Relaxed point defects in Gd3Ni2B2N3 (I4/mmm)

Each is one defect in a periodic cell, named by the atoms that it adds and removes. Nearby atoms may have rearranged, and its site needn't be the most stable one. Unless it was free, the lattice is the bulk crystal's, which may come from another functional.

One N vacancy (B18Gd27N26Ni18, net moment 64.7 μB), relaxed in r2SCAN:
89
Lattice="10.5228 0 0 -5.2614 -5.2614 10.0866 0 -21.0456 20.1732" pbc="T T T"
Gd 1.75 -1.75 2.541
Gd 5.261 -1.761 2.508
Gd 8.773 -1.75 2.541
B 0 -3.51 3.839
B 3.502 -3.502 3.842
B 7.02 -3.502 3.842
Ni 0 -5.261 5.044
Ni 3.499 -5.261 5.047
Ni 7.024 -5.261 5.047
Ni -1.751 -3.51 5.043
Ni 1.751 -3.51 5.043
Ni 5.261 -3.499 5.047
B 1.751 -5.261 6.247
B 5.261 -5.261 6.237
B 8.771 -5.261 6.247
Gd 3.512 -7.011 7.545
Gd 7.011 -7.011 7.545
Gd 0 -7.021 7.578
N -1.748 -5.261 7.704
N 1.748 -5.261 7.704
N 5.261 -5.261 7.703
N 3.494 -10.523 10.088
N 7.029 -10.523 10.088
Gd 5.261 -8.776 10.085
Gd 1.843 -8.68 10.083
Gd 8.68 -8.68 10.083
N -3.487 -7.036 10.089
N 0 -7.029 10.088
N 3.487 -7.036 10.089
Gd -1.747 -5.261 10.085
Gd 1.747 -5.261 10.085
Gd 5.261 -5.261 10.084
N 1.744 -12.267 12.462
N 5.261 -12.272 12.47
N 8.778 -12.267 12.462
N -1.744 -8.778 12.462
N 1.744 -8.778 12.462
N 5.261 -8.774 12.47
Gd 3.5 -10.523 12.594
Gd 7.022 -10.523 12.594
Gd 0 -10.523 12.778
B -1.759 -12.282 13.929
B 1.759 -12.282 13.929
B 5.261 -12.274 13.926
Ni 0 -15.784 15.13
Ni -1.751 -14.033 15.13
Ni 1.751 -14.033 15.13
Ni 5.261 -14.022 15.128
Ni -3.51 -12.274 15.13
Ni 0 -12.285 15.133
Ni 3.51 -12.274 15.13
B 0 -14.033 16.334
B 3.504 -14.026 16.33
B 7.019 -14.026 16.33
Gd 5.261 -15.784 17.498
Gd -1.759 -15.784 17.664
Gd 1.759 -15.784 17.664
N 0 -17.532 17.791
N 3.514 -17.532 17.796
N 7.009 -17.532 17.796
N -3.514 -14.037 17.796
N 0 -14.036 17.791
N 3.514 -14.037 17.796
N -1.775 -19.271 20.175
N 1.775 -19.271 20.175
N 5.261 -19.278 20.175
Gd 3.418 -17.627 20.169
Gd 7.104 -17.627 20.169
Gd 0 -17.531 20.172
N 0 -21.046 22.557
N 3.513 -21.046 22.556
N 7.01 -21.046 22.556
Gd -1.75 -19.296 22.714
Gd 1.75 -19.296 22.714
Gd 5.261 -19.285 22.681
B -3.51 -21.046 24.012
B 0 -21.046 24.021
B 3.51 -21.046 24.012
Ni -3.51 -22.797 25.216
Ni 0 -22.808 25.215
Ni 3.51 -22.797 25.216
Ni -1.762 -21.046 25.215
Ni 1.762 -21.046 25.215
B -1.758 -22.803 26.416
B 1.758 -22.803 26.416
B 5.261 -22.797 26.42
Gd -3.512 -24.557 27.718
Gd 3.512 -24.557 27.718
Gd 0 -24.548 27.751
